Relaxed structures from a DFT study of an adlayer of CH3 on Pt(111)

They can include metastable forms and reference structures, such as a clean host or a free molecule. Learned potentials proposed many of the starting structures, and made any amorphous part.

A slab (C13H39Pt76), relaxed in rev-vdW-DF2 with the first 38 atoms held:
128
Lattice="12.1874 0 0 -6.0937 10.5546 0 0 0 22.5" pbc="T T F"
Pt 0 0 6
Pt 4.811 0.555 6
Pt 9.622 1.111 6
Pt 2.245 1.667 6
Pt 7.056 2.222 6
Pt -0.321 2.777 6
Pt 4.49 3.333 6
Pt 9.301 3.889 6
Pt 1.924 4.444 6
Pt 6.735 5 6
Pt -0.641 5.555 6
Pt 4.169 6.111 6
Pt -3.207 6.666 6
Pt 1.604 7.222 6
Pt 6.414 7.777 6
Pt -0.962 8.333 6
Pt 3.849 8.888 6
Pt -3.528 9.444 6
Pt 1.283 9.999 6
Pt 3.207 0.37 8.283
Pt 8.018 0.926 8.283
Pt 0.641 1.481 8.283
Pt 5.452 2.037 8.283
Pt 10.263 2.592 8.283
Pt 2.886 3.148 8.283
Pt 7.697 3.703 8.283
Pt 0.321 4.259 8.283
Pt 5.132 4.814 8.283
Pt -2.245 5.37 8.283
Pt 2.566 5.925 8.283
Pt 7.377 6.481 8.283
Pt 0 7.036 8.283
Pt 4.811 7.592 8.283
Pt -2.566 8.147 8.283
Pt 2.245 8.703 8.283
Pt -5.132 9.258 8.283
Pt -0.321 9.814 8.283
Pt 4.49 10.369 8.283
Pt 11.225 1.276 10.479
Pt -1.322 4.058 10.487
Pt 1.012 5.708 10.532
Pt -1.633 6.851 10.49
Pt 0.683 8.525 10.532
Pt 5.493 9.037 10.535
Pt -1.913 9.68 10.493
Pt 2.873 10.177 10.495
Pt 1.582 0.208 10.561
Pt 6.418 0.763 10.643
Pt 8.594 2.464 10.554
Pt 1.366 2.958 10.558
Pt 3.202 7.333 10.572
Pt -4.185 7.91 10.559
Pt 3.891 1.862 10.669
Pt 6.08 3.532 10.691
Pt 3.563 4.608 10.692
Pt 8.313 5.187 10.666
Pt 5.771 6.274 10.672
Pt 9.587 1.166 12.663
Pt -0.287 2.764 12.671
Pt -0.631 5.537 12.657
Pt -0.948 8.342 12.666
Pt 3.876 8.843 12.673
Pt -3.514 9.429 12.685
Pt 12.082 0.034 12.923
Pt 4.834 0.484 13.029
Pt 2.239 1.592 12.994
Pt 9.386 3.888 13.002
Pt 1.884 4.403 13.034
Pt -3.13 6.697 13
Pt 1.536 7.194 12.954
Pt 6.472 7.837 13.032
Pt 1.381 9.981 12.953
Pt 7.063 2.217 13.064
Pt 4.475 3.339 13.112
Pt 6.795 5.014 13.09
Pt 4.175 6.146 13.059
C 11.299 0.231 14.863
C 0.872 7.243 14.931
C 2.083 9.848 14.916
H 10.69 1.137 14.978
C 2.047 1.173 15.014
H -1.232 3.086 15.04
C -2.113 3.739 14.968
C 1.316 4.304 15.03
C -2.595 7.032 14.985
C 6.722 8.299 15.042
C -1.37 10.442 15.016
H 8.818 0.142 15.132
C 7.261 2.019 15.114
H 0.257 4.549 15.137
C 7.027 5.081 15.142
H 0.262 6.368 15.14
C 4.086 6.555 15.085
H -1.535 6.823 15.142
H 0.272 8.136 15.114
H 2.65 8.93 15.071
H 4.595 9.913 15.099
H 1.99 0.095 15.177
C 4.325 3.391 15.173
H -5.017 9.283 15.157
H -2.295 9.889 15.195
H 8.305 1.815 15.349
H -1.839 4.735 15.327
H 3.875 7.616 15.257
H -2.792 8.072 15.258
H -0.529 9.796 15.273
H 1.134 1.64 15.383
H 1.474 3.304 15.418
H 8.008 4.702 15.417
H 6.647 1.19 15.456
H 2.919 1.55 15.54
H 3.3 3.216 15.471
H 4.602 4.377 15.53
H 3.295 5.949 15.527
H 6.915 6.103 15.481
H 5.046 6.309 15.54
H 7.396 7.588 15.506
H 5.745 8.289 15.529
H -0.047 0.277 15.555
H 4.736 0.786 15.64
H 4.985 2.629 15.589
H 6.957 2.939 15.596
H 9.276 3.321 15.587
H 6.252 4.476 15.598
H 1.915 5.02 15.597
H -3.197 6.358 15.602
H 1.755 7.244 15.577
H 1.221 9.857 15.59

A slab (C14H42Pt76), relaxed in rev-vdW-DF2 with the first 38 atoms held:
132
Lattice="12.1874 0 0 -6.0937 10.5546 0 0 0 22.5" pbc="T T F"
Pt 0 0 6
Pt 4.811 0.555 6
Pt 9.622 1.111 6
Pt 2.245 1.667 6
Pt 7.056 2.222 6
Pt -0.321 2.777 6
Pt 4.49 3.333 6
Pt 9.301 3.889 6
Pt 1.924 4.444 6
Pt 6.735 5 6
Pt -0.641 5.555 6
Pt 4.169 6.111 6
Pt -3.207 6.666 6
Pt 1.604 7.222 6
Pt 6.414 7.777 6
Pt -0.962 8.333 6
Pt 3.849 8.888 6
Pt -3.528 9.444 6
Pt 1.283 9.999 6
Pt 3.207 0.37 8.283
Pt 8.018 0.926 8.283
Pt 0.641 1.481 8.283
Pt 5.452 2.037 8.283
Pt 10.263 2.592 8.283
Pt 2.886 3.148 8.283
Pt 7.697 3.703 8.283
Pt 0.321 4.259 8.283
Pt 5.132 4.814 8.283
Pt -2.245 5.37 8.283
Pt 2.566 5.925 8.283
Pt 7.377 6.481 8.283
Pt 0 7.036 8.283
Pt 4.811 7.592 8.283
Pt -2.566 8.147 8.283
Pt 2.245 8.703 8.283
Pt -5.132 9.258 8.283
Pt -0.321 9.814 8.283
Pt 4.49 10.369 8.283
Pt 1.577 0.185 10.488
Pt 3.877 1.868 10.516
Pt 8.722 2.387 10.538
Pt 1.266 3.025 10.538
Pt 6.086 3.503 10.479
Pt 8.42 5.173 10.526
Pt 5.721 6.302 10.466
Pt -4.14 7.914 10.465
Pt 5.377 9.115 10.536
Pt -1.867 9.578 10.53
Pt 6.392 0.676 10.565
Pt 11.232 1.29 10.646
Pt 3.517 4.654 10.633
Pt 3.174 7.416 10.647
Pt -1.267 4.043 10.688
Pt 0.958 5.743 10.681
Pt -1.559 6.81 10.66
Pt 0.655 8.482 10.671
Pt 2.854 10.187 10.653
Pt 2.267 1.707 12.645
Pt 6.746 5.029 12.614
Pt 6.419 7.803 12.624
Pt -3.506 9.404 12.637
Pt 7.088 2.195 12.658
Pt 4.716 0.546 12.917
Pt 4.608 3.326 12.95
Pt 9.659 1.161 13.049
Pt -0.213 2.708 13.023
Pt 9.196 3.899 13.008
Pt 2.026 4.461 13.025
Pt 4.265 6.165 12.981
Pt -3.251 6.694 12.971
Pt 3.829 8.932 13.035
Pt 1.228 10.048 13.035
Pt -6.033 10.489 12.954
Pt -0.675 5.451 13.085
Pt 1.603 7.218 13.071
Pt -0.97 8.282 13.064
C 3.877 0.638 14.832
H 3.166 1.466 14.929
C 8.326 3.948 14.918
C 5.083 6.348 14.892
C -3.803 7.061 14.946
C -5.439 10.03 14.901
C 6.996 0.013 15.014
H 1.333 1.856 15.047
C 0.369 2.362 14.999
C 5.181 3.168 14.953
H 7.596 4.755 15.001
H 5.892 5.631 15.02
H 5.491 7.345 15.05
H -2.74 10.264 15.044
H 7.09 1.093 15.138
C 9.737 1.401 15.105
H 5.859 2.327 15.087
H 7.824 3.003 15.13
C 2.399 4.334 15.057
C -0.982 5.062 15.097
H 7.331 6.834 15.102
C 1.599 7.194 15.132
C -1.131 8.254 15.133
C 3.877 8.962 15.104
H 6.732 8.953 15.081
H -4.437 10.406 15.1
H -3.626 8.108 15.192
H 2.504 3.292 15.347
H -1.244 4.022 15.257
H 5.685 4.067 15.288
H 3.313 4.86 15.302
H -0.09 10.275 15.318
H 10.072 2.402 15.358
H 4.867 9.229 15.448
H 10.433 0.663 15.497
H 8.756 1.241 15.54
H -0.369 1.742 15.483
H 0.439 3.312 15.508
H -1.798 5.673 15.465
H 0.696 6.709 15.479
H 2.473 6.651 15.481
H -1.336 7.247 15.466
H 3.622 7.988 15.487
H 1.623 8.219 15.492
H -1.935 8.905 15.464
H 3.162 9.692 15.456
H 4.679 0.79 15.559
H 4.289 3.006 15.556
H 9.121 4.115 15.648
H 1.559 4.783 15.582
H -3.215 6.424 15.61
H -0.195 8.58 15.567
H 6.06 10.531 15.583
H -0.071 5.284 15.655
H 4.314 6.16 15.652
H 1.634 10.064 15.65

A slab (C14H42Pt76), relaxed in rev-vdW-DF2 with the first 38 atoms held:
132
Lattice="12.1874 0 0 -6.0937 10.5546 0 0 0 22.5" pbc="T T F"
Pt 0 0 6
Pt 4.811 0.555 6
Pt 9.622 1.111 6
Pt 2.245 1.667 6
Pt 7.056 2.222 6
Pt -0.321 2.777 6
Pt 4.49 3.333 6
Pt 9.301 3.889 6
Pt 1.924 4.444 6
Pt 6.735 5 6
Pt -0.641 5.555 6
Pt 4.169 6.111 6
Pt -3.207 6.666 6
Pt 1.604 7.222 6
Pt 6.414 7.777 6
Pt -0.962 8.333 6
Pt 3.849 8.888 6
Pt -3.528 9.444 6
Pt 1.283 9.999 6
Pt 3.207 0.37 8.283
Pt 8.018 0.926 8.283
Pt 0.641 1.481 8.283
Pt 5.452 2.037 8.283
Pt 10.263 2.592 8.283
Pt 2.886 3.148 8.283
Pt 7.697 3.703 8.283
Pt 0.321 4.259 8.283
Pt 5.132 4.814 8.283
Pt -2.245 5.37 8.283
Pt 2.566 5.925 8.283
Pt 7.377 6.481 8.283
Pt 0 7.036 8.283
Pt 4.811 7.592 8.283
Pt -2.566 8.147 8.283
Pt 2.245 8.703 8.283
Pt -5.132 9.258 8.283
Pt -0.321 9.814 8.283
Pt 4.49 10.369 8.283
Pt 1.581 0.233 10.532
Pt 6.442 0.694 10.473
Pt 3.8 1.9 10.536
Pt 8.746 2.384 10.537
Pt 6.057 3.503 10.467
Pt 8.415 5.161 10.522
Pt 5.714 6.298 10.47
Pt -4.149 7.922 10.475
Pt 5.396 9.118 10.534
Pt -1.892 9.577 10.479
Pt 3.494 4.654 10.646
Pt -1.569 6.815 10.645
Pt 2.879 10.168 10.642
Pt 11.253 1.292 10.673
Pt 1.275 2.987 10.67
Pt -1.255 4.048 10.679
Pt 0.955 5.728 10.668
Pt 3.174 7.401 10.653
Pt 0.655 8.482 10.653
Pt 4.792 0.564 12.638
Pt 7.076 2.215 12.623
Pt 6.75 5.002 12.611
Pt 6.404 7.787 12.627
Pt -3.507 9.448 12.642
Pt 4.566 3.314 12.944
Pt -3.273 6.684 12.945
Pt 9.654 1.097 13.028
Pt 2.305 1.649 13.018
Pt 9.23 3.867 13.007
Pt 4.26 6.128 13.003
Pt -1.012 8.352 13.002
Pt 3.817 8.89 13.028
Pt 1.224 10.067 12.993
Pt -6.036 10.494 12.995
Pt -0.283 2.762 13.073
Pt 1.983 4.457 13.06
Pt -0.691 5.54 13.057
Pt 1.573 7.231 13.063
C 6.782 0.215 14.885
C 5.141 3.115 14.935
C 8.416 3.804 14.928
C 5.083 6.193 14.921
C -3.84 6.893 14.938
C -5.483 9.786 14.88
H 5.699 0.245 15.001
C 2.656 1.306 15.036
C -1.362 8.703 15.02
H -4.399 9.762 14.995
C 9.682 1.109 15.097
H 7.16 1.224 15.051
C -0.194 2.681 15.134
H 7.87 2.871 15.079
H 6.127 3.545 15.095
C 2.276 4.492 15.102
H 7.74 4.643 15.088
H 5.77 5.361 15.073
C -0.98 5.515 15.1
H 7.365 6.462 15.113
H 5.619 7.131 15.07
C 1.489 7.32 15.123
H 6.332 8.776 15.052
C 3.807 8.881 15.097
H 3.132 0.333 15.179
H 5.174 2.062 15.214
H -3.874 7.949 15.207
H -1.837 9.677 15.156
H -1.881 4.963 15.324
H 3.172 5.052 15.324
H 10.584 0.61 15.426
H -0.145 1.642 15.441
H 3.322 2.059 15.437
H -2.026 7.952 15.427
H 1.442 8.361 15.423
H 2.906 9.379 15.431
H 8.82 0.588 15.487
H 9.683 2.124 15.454
H -1.089 3.143 15.538
H 0.68 3.204 15.49
H 2.389 3.478 15.466
H 4.415 3.652 15.549
H -1.085 6.531 15.461
H 0.615 6.8 15.482
H 2.384 6.859 15.529
H 3.808 7.866 15.455
H -0.409 8.686 15.545
H 4.67 9.402 15.483
H 1.704 1.326 15.562
H -0.142 5.02 15.577
H 1.434 4.981 15.578
H -3.107 6.365 15.55
H 1.108 10.088 15.637
H -5.902 10.469 15.632
H 9.211 3.851 15.682
H 4.295 6.133 15.681

A slab (C14H42Pt76), relaxed in rev-vdW-DF2 with the first 38 atoms held:
132
Lattice="12.1874 0 0 -6.0937 10.5546 0 0 0 22.5" pbc="T T F"
Pt 0 0 6
Pt 4.811 0.555 6
Pt 9.622 1.111 6
Pt 2.245 1.667 6
Pt 7.056 2.222 6
Pt -0.321 2.777 6
Pt 4.49 3.333 6
Pt 9.301 3.889 6
Pt 1.924 4.444 6
Pt 6.735 5 6
Pt -0.641 5.555 6
Pt 4.169 6.111 6
Pt -3.207 6.666 6
Pt 1.604 7.222 6
Pt 6.414 7.777 6
Pt -0.962 8.333 6
Pt 3.849 8.888 6
Pt -3.528 9.444 6
Pt 1.283 9.999 6
Pt 3.207 0.37 8.283
Pt 8.018 0.926 8.283
Pt 0.641 1.481 8.283
Pt 5.452 2.037 8.283
Pt 10.263 2.592 8.283
Pt 2.886 3.148 8.283
Pt 7.697 3.703 8.283
Pt 0.321 4.259 8.283
Pt 5.132 4.814 8.283
Pt -2.245 5.37 8.283
Pt 2.566 5.925 8.283
Pt 7.377 6.481 8.283
Pt 0 7.036 8.283
Pt 4.811 7.592 8.283
Pt -2.566 8.147 8.283
Pt 2.245 8.703 8.283
Pt -5.132 9.258 8.283
Pt -0.321 9.814 8.283
Pt 4.49 10.369 8.283
Pt 1.606 0.221 10.502
Pt 6.442 0.689 10.465
Pt 11.209 1.341 10.546
Pt 3.812 1.905 10.528
Pt 8.711 2.404 10.532
Pt 6.056 3.531 10.477
Pt 8.402 5.173 10.53
Pt -4.157 7.91 10.507
Pt 5.399 9.092 10.53
Pt -1.876 9.558 10.471
Pt 3.522 4.666 10.648
Pt 5.737 6.367 10.554
Pt 2.87 10.16 10.637
Pt 1.287 2.992 10.655
Pt -1.259 4.066 10.691
Pt 0.968 5.726 10.671
Pt -1.565 6.806 10.661
Pt 3.179 7.395 10.672
Pt 0.661 8.466 10.66
Pt 4.802 0.548 12.623
Pt 7.048 2.206 12.622
Pt 6.735 5.025 12.634
Pt -3.447 9.434 12.623
Pt 12.12 0.095 12.685
Pt 6.448 7.918 12.846
Pt 9.602 1.132 12.997
Pt 2.301 1.617 12.979
Pt 4.549 3.292 12.96
Pt 9.206 3.867 13.006
Pt 1.991 4.457 13.048
Pt 4.288 6.129 13.045
Pt -3.257 6.647 12.991
Pt -0.983 8.307 13.028
Pt 3.799 8.893 13.024
Pt 1.214 10.051 12.996
Pt -0.273 2.765 13.069
Pt -0.67 5.507 13.077
Pt 1.592 7.219 13.099
C 6.852 8.98 14.622
H 6.344 9.961 14.708
H -4.267 9.169 14.777
C 6.768 0.158 14.899
C 8.277 3.756 14.881
H 5.689 0.106 15.04
H 3.445 0.371 15.041
C 2.586 1.042 14.962
H 7.854 2.766 15.042
C 5.008 2.913 14.958
H 7.481 4.498 14.97
C 5.04 6.061 14.996
C -3.69 6.66 15.03
H 7.069 1.194 15.058
C 9.659 1.162 15.066
C -0.046 2.438 15.102
C 2.307 4.45 15.085
C -0.887 5.27 15.117
C -1.296 8.548 15.062
C 3.892 8.914 15.092
H 4.906 1.852 15.175
H 6.03 3.22 15.177
H 5.556 5.12 15.187
H 7.471 6.343 15.206
H 5.728 6.884 15.157
C 1.54 7.29 15.161
H 1.7 0.538 15.346
H -0.01 1.369 15.308
H -1.745 4.639 15.311
H 3.214 4.984 15.306
H -1.974 9.388 15.251
H 10.547 0.639 15.396
H 9.703 2.184 15.409
H 2.422 3.427 15.415
H -3.559 7.661 15.429
H 6.478 8.352 15.44
H 4.756 9.477 15.426
H 8.781 0.677 15.469
H 0.865 2.894 15.458
H -0.018 4.777 15.529
H -3.012 5.975 15.53
H 0.668 6.758 15.522
H -1.755 7.656 15.463
H 3.959 7.903 15.465
H 1.49 8.329 15.471
H 2.992 9.386 15.471
H 2.795 1.916 15.578
H -0.901 2.881 15.608
H 4.318 3.484 15.58
H 1.486 4.932 15.602
H -1.026 6.242 15.581
H 2.446 6.837 15.552
H -0.347 8.72 15.557
H 1.167 10.066 15.638
H 9.014 3.945 15.672
H 4.222 6.166 15.718

A slab (C14H42Pt76), relaxed in rev-vdW-DF2 with the first 38 atoms held:
132
Lattice="12.1874 0 0 -6.0937 10.5546 0 0 0 22.5" pbc="T T F"
Pt 0 0 6
Pt 4.811 0.555 6
Pt 9.622 1.111 6
Pt 2.245 1.667 6
Pt 7.056 2.222 6
Pt -0.321 2.777 6
Pt 4.49 3.333 6
Pt 9.301 3.889 6
Pt 1.924 4.444 6
Pt 6.735 5 6
Pt -0.641 5.555 6
Pt 4.169 6.111 6
Pt -3.207 6.666 6
Pt 1.604 7.222 6
Pt 6.414 7.777 6
Pt -0.962 8.333 6
Pt 3.849 8.888 6
Pt -3.528 9.444 6
Pt 1.283 9.999 6
Pt 3.207 0.37 8.283
Pt 8.018 0.926 8.283
Pt 0.641 1.481 8.283
Pt 5.452 2.037 8.283
Pt 10.263 2.592 8.283
Pt 2.886 3.148 8.283
Pt 7.697 3.703 8.283
Pt 0.321 4.259 8.283
Pt 5.132 4.814 8.283
Pt -2.245 5.37 8.283
Pt 2.566 5.925 8.283
Pt 7.377 6.481 8.283
Pt 0 7.036 8.283
Pt 4.811 7.592 8.283
Pt -2.566 8.147 8.283
Pt 2.245 8.703 8.283
Pt -5.132 9.258 8.283
Pt -0.321 9.814 8.283
Pt 4.49 10.369 8.283
Pt 1.581 0.233 10.533
Pt 6.443 0.693 10.473
Pt 3.8 1.899 10.537
Pt 8.746 2.383 10.538
Pt 6.058 3.503 10.467
Pt 8.416 5.16 10.522
Pt 5.715 6.298 10.471
Pt -4.148 7.921 10.475
Pt 5.396 9.117 10.535
Pt -1.891 9.576 10.479
Pt 3.495 4.653 10.646
Pt -1.568 6.814 10.645
Pt 2.88 10.168 10.642
Pt 11.253 1.292 10.673
Pt 1.276 2.986 10.67
Pt -1.254 4.047 10.68
Pt 0.956 5.727 10.668
Pt 3.175 7.4 10.653
Pt 0.656 8.481 10.654
Pt 4.793 0.562 12.638
Pt 7.077 2.213 12.623
Pt 6.751 5.001 12.611
Pt 6.406 7.786 12.628
Pt -3.505 9.447 12.641
Pt 4.567 3.313 12.943
Pt -3.271 6.683 12.945
Pt 9.654 1.096 13.03
Pt 2.306 1.648 13.018
Pt 9.23 3.866 13.006
Pt 4.262 6.127 13.003
Pt -1.01 8.351 13.003
Pt 3.818 8.888 13.029
Pt 1.225 10.065 12.993
Pt -6.035 10.492 12.994
Pt -0.282 2.761 13.074
Pt 1.984 4.456 13.058
Pt -0.689 5.539 13.056
Pt 1.575 7.23 13.065
C 6.785 0.212 14.886
C 5.141 3.112 14.934
C 8.414 3.803 14.927
C 5.083 6.192 14.923
C -3.84 6.89 14.938
C -5.481 9.784 14.879
H 5.702 0.241 15.003
C 2.656 1.304 15.037
C -1.361 8.702 15.022
H -4.397 9.758 14.995
C 9.683 1.109 15.1
H 7.163 1.222 15.051
C -0.192 2.679 15.135
H 7.872 2.869 15.078
H 6.127 3.541 15.095
C 2.278 4.489 15.101
H 7.736 4.641 15.084
H 5.768 5.358 15.076
C -0.979 5.515 15.099
H 7.366 6.457 15.111
H 5.62 7.129 15.072
C 1.493 7.317 15.124
H 6.333 8.775 15.053
C 3.809 8.882 15.099
H 3.127 0.329 15.178
H 5.174 2.059 15.211
H -3.877 7.946 15.207
H -1.832 9.678 15.159
H -1.881 4.964 15.323
H 3.173 5.05 15.323
H 10.586 0.611 15.428
H -0.146 1.64 15.442
H 3.325 2.054 15.438
H -2.027 7.954 15.427
H 1.446 8.358 15.426
H 2.908 9.38 15.432
H 8.822 0.589 15.491
H 9.684 2.125 15.455
H -1.087 3.144 15.539
H 0.683 3.2 15.49
H 2.392 3.476 15.464
H 4.414 3.648 15.547
H -1.082 6.531 15.46
H 0.62 6.796 15.483
H 2.388 6.855 15.529
H 3.811 7.867 15.458
H -0.408 8.683 15.546
H 4.672 9.404 15.483
H 1.705 1.328 15.564
H -0.141 5.019 15.576
H 1.434 4.976 15.578
H -3.107 6.364 15.551
H 1.11 10.084 15.638
H -5.898 10.468 15.631
H 9.209 3.853 15.681
H 4.294 6.134 15.681

A slab (C15H45Pt76), relaxed in rev-vdW-DF2 with the first 38 atoms held:
136
Lattice="12.1874 0 0 -6.0937 10.5546 0 0 0 22.5" pbc="T T F"
Pt 0 0 6
Pt 4.811 0.555 6
Pt 9.622 1.111 6
Pt 2.245 1.667 6
Pt 7.056 2.222 6
Pt -0.321 2.777 6
Pt 4.49 3.333 6
Pt 9.301 3.889 6
Pt 1.924 4.444 6
Pt 6.735 5 6
Pt -0.641 5.555 6
Pt 4.169 6.111 6
Pt -3.207 6.666 6
Pt 1.604 7.222 6
Pt 6.414 7.777 6
Pt -0.962 8.333 6
Pt 3.849 8.888 6
Pt -3.528 9.444 6
Pt 1.283 9.999 6
Pt 3.207 0.37 8.283
Pt 8.018 0.926 8.283
Pt 0.641 1.481 8.283
Pt 5.452 2.037 8.283
Pt 10.263 2.592 8.283
Pt 2.886 3.148 8.283
Pt 7.697 3.703 8.283
Pt 0.321 4.259 8.283
Pt 5.132 4.814 8.283
Pt -2.245 5.37 8.283
Pt 2.566 5.925 8.283
Pt 7.377 6.481 8.283
Pt 0 7.036 8.283
Pt 4.811 7.592 8.283
Pt -2.566 8.147 8.283
Pt 2.245 8.703 8.283
Pt -5.132 9.258 8.283
Pt -0.321 9.814 8.283
Pt 4.49 10.369 8.283
Pt 1.638 0.112 10.461
Pt 6.381 0.656 10.52
Pt 11.223 1.371 10.491
Pt 3.869 1.796 10.451
Pt 1.252 3.038 10.521
Pt 6.155 3.55 10.476
Pt 3.526 4.687 10.527
Pt 5.472 9.014 10.497
Pt 2.837 10.203 10.508
Pt 8.733 2.441 10.556
Pt 3.187 7.369 10.556
Pt -1.271 4.139 10.691
Pt 8.384 5.208 10.703
Pt 0.957 5.77 10.688
Pt 5.826 6.288 10.669
Pt -4.141 7.901 10.714
Pt 0.617 8.489 10.681
Pt -1.929 9.553 10.656
Pt -1.607 6.841 10.762
Pt -0.013 0.099 12.586
Pt 2.225 1.672 12.608
Pt 7.069 2.109 12.612
Pt 4.483 3.264 12.585
Pt 3.765 8.92 12.648
Pt 4.79 0.6 12.942
Pt 9.671 1.053 12.908
Pt -0.261 2.783 13.021
Pt 2.053 4.388 12.981
Pt 6.649 4.741 13.029
Pt 4.196 6.108 13.046
Pt -3.631 9.57 13.007
Pt 9.296 3.725 13.095
Pt -0.42 5.558 13.138
Pt 1.678 7.279 13.097
Pt 6.231 7.991 13.093
Pt 1.286 10.061 13.078
Pt -0.863 8.402 13.156
Pt -3.22 6.604 13.373
H -2.579 8.276 13.625
H -2.058 5.202 13.684
C 7.055 6.432 13.94
C 10.158 0.411 14.822
C 2.602 3.645 14.845
H 11.235 0.367 14.929
C 4.686 1.207 14.924
H 3.685 3.616 14.94
H 2.228 2.633 14.981
H 6.867 2.994 15.042
C 6.366 3.958 14.959
H 6.885 6.396 15.009
H 3.656 9.974 15
C -3.927 10.054 15.008
H 1.295 0.146 15.097
C 7.436 0.094 15.072
H 3.748 1.72 15.113
C -0.004 2.451 15.055
C 4.322 6.082 15.127
C 1.877 7.544 15.133
C 5.8 8.532 15.074
H 7.867 1.09 15.151
H 0.684 1.618 15.209
H 5.513 1.864 15.167
C 9.192 3.497 15.154
H 5.306 3.839 15.164
C -0.181 5.457 15.195
H 4.728 8.483 15.228
C -1.051 8.644 15.218
H 2.718 8.216 15.326
H 6.124 9.543 15.262
H 3.011 0.03 15.425
H 8.676 2.574 15.415
H 0.797 5.053 15.417
H 5.343 5.915 15.445
H -1.988 9.136 15.448
H 6.439 0.15 15.472
H 9.739 1.117 15.541
H -0.949 2.199 15.513
H 0.404 3.331 15.529
H 3.696 5.305 15.544
C -3.134 6.62 15.505
H 3.998 7.029 15.523
H 0.978 7.987 15.54
H 4.737 0.319 15.552
H -1.996 3.485 15.574
H 2.196 4.29 15.634
H 8.645 4.332 15.567
H -0.952 4.823 15.627
H -0.216 6.448 15.624
H 2.058 6.572 15.588
H -4.116 9.136 15.565
H -0.224 9.224 15.601
H 1.937 9.936 15.644
H 6.791 4.641 15.703
H -1.064 7.677 15.699
H -2.164 6.256 15.824
H -3.299 7.641 15.848
H 6.302 7.858 15.778
H 8.288 5.983 15.95

A slab (C15H45Pt76), relaxed in rev-vdW-DF2 with the first 38 atoms held:
136
Lattice="12.1874 0 0 -6.0937 10.5546 0 0 0 22.5" pbc="T T F"
Pt 0 0 6
Pt 4.811 0.555 6
Pt 9.622 1.111 6
Pt 2.245 1.667 6
Pt 7.056 2.222 6
Pt -0.321 2.777 6
Pt 4.49 3.333 6
Pt 9.301 3.889 6
Pt 1.924 4.444 6
Pt 6.735 5 6
Pt -0.641 5.555 6
Pt 4.169 6.111 6
Pt -3.207 6.666 6
Pt 1.604 7.222 6
Pt 6.414 7.777 6
Pt -0.962 8.333 6
Pt 3.849 8.888 6
Pt -3.528 9.444 6
Pt 1.283 9.999 6
Pt 3.207 0.37 8.283
Pt 8.018 0.926 8.283
Pt 0.641 1.481 8.283
Pt 5.452 2.037 8.283
Pt 10.263 2.592 8.283
Pt 2.886 3.148 8.283
Pt 7.697 3.703 8.283
Pt 0.321 4.259 8.283
Pt 5.132 4.814 8.283
Pt -2.245 5.37 8.283
Pt 2.566 5.925 8.283
Pt 7.377 6.481 8.283
Pt 0 7.036 8.283
Pt 4.811 7.592 8.283
Pt -2.566 8.147 8.283
Pt 2.245 8.703 8.283
Pt -5.132 9.258 8.283
Pt -0.321 9.814 8.283
Pt 4.49 10.369 8.283
Pt 11.203 1.215 10.533
Pt 1.295 2.896 10.479
Pt 6.087 3.448 10.535
Pt -1.292 4.071 10.512
Pt 3.56 4.589 10.454
Pt 8.407 5.183 10.546
Pt 0.954 5.804 10.497
Pt 5.814 6.307 10.465
Pt 3.183 7.478 10.527
Pt 1.626 0.155 10.621
Pt 3.856 1.802 10.648
Pt 8.65 2.392 10.618
Pt -1.589 6.878 10.636
Pt -4.135 7.965 10.612
Pt 5.472 9.055 10.618
Pt 2.867 10.188 10.646
Pt 6.419 0.731 10.668
Pt 0.64 8.553 10.662
Pt -1.89 9.62 10.658
Pt -0.357 2.677 12.641
Pt 1.974 4.45 12.586
Pt 6.768 4.954 12.639
Pt 4.158 6.117 12.612
Pt -0.59 5.5 12.828
Pt 4.461 3.394 12.946
Pt 6.407 7.663 12.928
Pt 9.604 1.094 12.96
Pt 2.207 1.715 13
Pt 7.037 2.295 13.044
Pt 9.346 3.894 12.992
Pt -3.19 6.652 13.019
Pt 1.652 7.201 12.972
Pt 3.865 8.862 13.018
Pt -3.51 9.432 12.955
Pt 6.111 10.503 12.995
Pt 4.8 0.587 13.073
Pt -0.912 8.28 13.093
Pt 1.267 10.026 13.08
C 0.123 4.583 14.556
H -0.215 3.548 14.66
H 1.213 4.564 14.654
C 6.033 6.736 14.766
C 4.219 4.03 14.917
H 6.599 5.811 14.879
H 4.981 6.485 14.861
C 9.74 1.223 15
C 1.822 2.215 14.991
C 6.875 2.947 15.01
C 9.707 3.998 15.042
H 3.305 4.617 15.015
C 1.892 6.778 14.994
C -3.485 9.444 15.001
C 4.734 0.755 15.131
H 7.084 4.016 15.077
H 2.783 6.164 15.138
C -3.426 6.571 15.08
C -0.668 7.881 15.115
C 4.025 8.57 15.062
C 1.214 10.164 15.138
C 6.178 10.388 15.055
H 10.712 1.643 15.248
H 0.752 2.201 15.182
H 2.203 3.198 15.233
H 5.062 4.636 15.241
H -1.773 3.244 15.345
H -2.061 4.959 15.274
H -0.805 6.817 15.278
H 3.782 7.558 15.319
H -2.602 8.93 15.318
H 6.407 9.359 15.279
H 9.633 0.237 15.425
H 3.911 1.403 15.402
H 8.966 1.871 15.377
H 5.877 2.784 15.372
H -0.293 5.141 15.403
H 8.276 5.644 15.357
H 1.04 6.26 15.4
H -4.038 7.387 15.412
H 0.326 8.153 15.411
H 5.025 8.748 15.39
H -4.341 8.91 15.376
H -3.5 10.458 15.365
H 11.33 0.082 15.503
H 0.86 0.451 15.465
H 7.578 0.608 15.459
H 5.66 1.166 15.497
H 2.007 7.709 15.534
H 0.226 9.931 15.486
H 4.135 3.149 15.555
H 8.782 3.867 15.594
H -2.459 6.637 15.567
H 6.318 7.425 15.57
H 3.37 9.24 15.605
H 1.9 9.438 15.555
H -1.506 10.328 15.567
H 2.295 1.496 15.665
H 7.567 2.4 15.652
H -1.357 8.427 15.758
